Relaxed surfaces of Zn3MoN4 (Pmn21)

Miller indices refer to the conventional cell with roughly a = 6.5 Å, b = 5.6 Å, c = 5.2 Å. A slab's termination, or an adsorbate's site, needn't be the most stable one. Unless it was free, the lattice is the bulk crystal's, which may come from another functional.

A (010) slab (4 Mo, 16 N and 12 Zn atoms), relaxed in RPBE:
32
Lattice="5.4019 0 0 0 6.616 0 0 0 24.1107" pbc="T T F"
N 3.364 1.765 7.356
N 3.364 4.851 7.356
Zn 5.28 1.669 7.626
Zn 5.28 4.947 7.626
Zn 2.695 0 8.046
Mo 2.726 3.308 8.15
N 0.828 3.308 8.156
N 0.675 0 8.368
N 3.349 3.308 9.979
Mo 0.06 0 10.205
N 3.619 0 10.185
Zn 5.397 3.308 10.207
Zn 2.751 1.677 11.043
Zn 2.751 4.939 11.043
N 0.67 1.557 11.074
N 0.67 5.059 11.074
N 3.371 1.751 13.037
N 3.371 4.865 13.037
Zn 0.05 1.631 13.068
Zn 0.05 4.985 13.068
Zn 2.697 0 13.904
N 0.918 3.308 13.925
Mo 2.761 3.308 13.905
N 0.648 0 14.132
N 3.376 3.308 15.743
Mo 0.025 0 15.961
N 3.529 0 15.955
Zn 5.396 3.308 16.064
Zn 2.579 1.639 16.485
Zn 2.579 4.977 16.485
N 0.663 1.543 16.755
N 0.663 5.073 16.755

A (010) slab with N added as an adsorbate (4 Mo, 17 N and 12 Zn atoms, net moment 1 μB), relaxed in RPBE with the first 20 atoms held:
33
Lattice="5.4019 0 0 0 6.616 0 0 0 24.1107" pbc="T T F"
N 3.364 1.765 6.106
N 3.364 4.851 6.106
Zn 5.28 1.669 6.376
Zn 5.28 4.947 6.376
Zn 2.695 0 6.796
N 0.828 3.308 6.906
Mo 2.726 3.308 6.9
N 0.675 0 7.118
N 3.349 3.308 8.729
N 3.619 0 8.935
Mo 0.06 0 8.955
Zn 5.397 3.308 8.957
N 0.67 1.557 9.824
Zn 2.751 1.677 9.793
Zn 2.751 4.939 9.793
N 0.67 5.059 9.824
Zn 0.05 1.631 11.818
N 3.371 1.751 11.787
N 3.371 4.865 11.787
Zn 0.05 4.985 11.818
Mo 2.769 3.302 12.642
Zn 2.641 0.002 12.671
N 0.911 3.313 12.666
N 0.62 0.034 12.933
N 3.416 3.28 14.46
Zn 0.04 3.363 14.579
N 3.47 6.526 14.639
Mo 5.366 6.496 14.813
Zn 2.577 4.905 15.244
Zn 2.817 1.621 15.377
N 0.771 1.658 15.491
N 0.664 4.989 15.549
N 5.258 1.213 16.357

A (010) slab with N added as an adsorbate (4 Mo, 17 N and 12 Zn atoms, net moment 1 μB), relaxed in RPBE with the first 20 atoms held:
33
Lattice="5.4019 0 0 0 6.616 0 0 0 24.1107" pbc="T T F"
N 3.364 1.765 6.106
N 3.364 4.851 6.106
Zn 5.28 1.669 6.376
Zn 5.28 4.947 6.376
Zn 2.695 0 6.796
N 0.828 3.308 6.906
Mo 2.726 3.308 6.9
N 0.675 0 7.118
N 3.349 3.308 8.729
N 3.619 0 8.935
Mo 0.06 0 8.955
Zn 5.397 3.308 8.957
N 0.67 1.557 9.824
Zn 2.751 1.677 9.793
Zn 2.751 4.939 9.793
N 0.67 5.059 9.824
Zn 0.05 1.631 11.818
N 3.371 1.751 11.787
N 3.371 4.865 11.787
Zn 0.05 4.985 11.818
Mo 2.737 3.307 12.648
Zn 2.803 -0.001 12.746
N 0.864 3.312 12.684
N 0.724 0.021 12.921
N 3.315 3.341 14.447
Zn 5.362 3.525 14.584
N 3.615 6.541 14.684
Mo 0.166 6.588 14.729
Zn 2.587 5.004 15.277
Zn 3.07 1.645 15.473
N 0.67 5.045 15.614
N 0.034 1.831 15.692
N 1.179 1.221 15.95

A (010) slab with N added as an adsorbate (4 Mo, 17 N and 12 Zn atoms, net moment 1 μB), relaxed in RPBE with the first 20 atoms held:
33
Lattice="5.4019 0 0 0 6.616 0 0 0 24.1107" pbc="T T F"
N 3.364 1.765 6.106
N 3.364 4.851 6.106
Zn 5.28 1.669 6.376
Zn 5.28 4.947 6.376
Zn 2.695 0 6.796
N 0.828 3.308 6.906
Mo 2.726 3.308 6.9
N 0.675 0 7.118
N 3.349 3.308 8.729
N 3.619 0 8.935
Mo 0.06 0 8.955
Zn 5.397 3.308 8.957
N 0.67 1.557 9.824
Zn 2.751 1.677 9.793
Zn 2.751 4.939 9.793
N 0.67 5.059 9.824
Zn 0.05 1.631 11.818
N 3.371 1.751 11.787
N 3.371 4.865 11.787
Zn 0.05 4.985 11.818
Zn 2.603 0 12.564
N 0.964 3.308 12.683
Mo 2.805 3.308 12.686
N 0.643 0 12.863
N 3.721 0.003 14.284
N 3.494 3.309 14.55
Zn 0.129 3.307 14.711
Mo 0.231 6.615 14.818
N 0.844 1.589 15.502
N 0.842 5.023 15.503
Zn 2.743 1.791 15.567
Zn 2.743 4.825 15.569
N 3.728 0 15.664

A (010) slab with N added as an adsorbate (4 Mo, 17 N and 12 Zn atoms, net moment 1 μB), relaxed in RPBE with the first 20 atoms held:
33
Lattice="5.4019 0 0 0 6.616 0 0 0 24.1107" pbc="T T F"
N 3.364 1.765 6.106
N 3.364 4.851 6.106
Zn 5.28 1.669 6.376
Zn 5.28 4.947 6.376
Zn 2.695 0 6.796
N 0.828 3.308 6.906
Mo 2.726 3.308 6.9
N 0.675 0 7.118
N 3.349 3.308 8.729
N 3.619 0 8.935
Mo 0.06 0 8.955
Zn 5.397 3.308 8.957
N 0.67 1.557 9.824
Zn 2.751 1.677 9.793
Zn 2.751 4.939 9.793
N 0.67 5.059 9.824
Zn 0.05 1.631 11.818
N 3.371 1.751 11.787
N 3.371 4.865 11.787
Zn 0.05 4.985 11.818
N 0.881 3.308 12.567
Mo 2.698 3.308 12.615
Zn 2.727 0 12.662
N 0.668 0 12.994
N 3.246 3.309 14.39
Mo 0.067 0.001 14.799
N 3.577 0.001 14.783
N 0.723 1.494 15.693
Zn 2.662 1.468 15.7
Zn 0.162 3.309 15.653
N 3.47 3.309 15.712
N 0.723 5.124 15.694
Zn 2.661 5.15 15.701
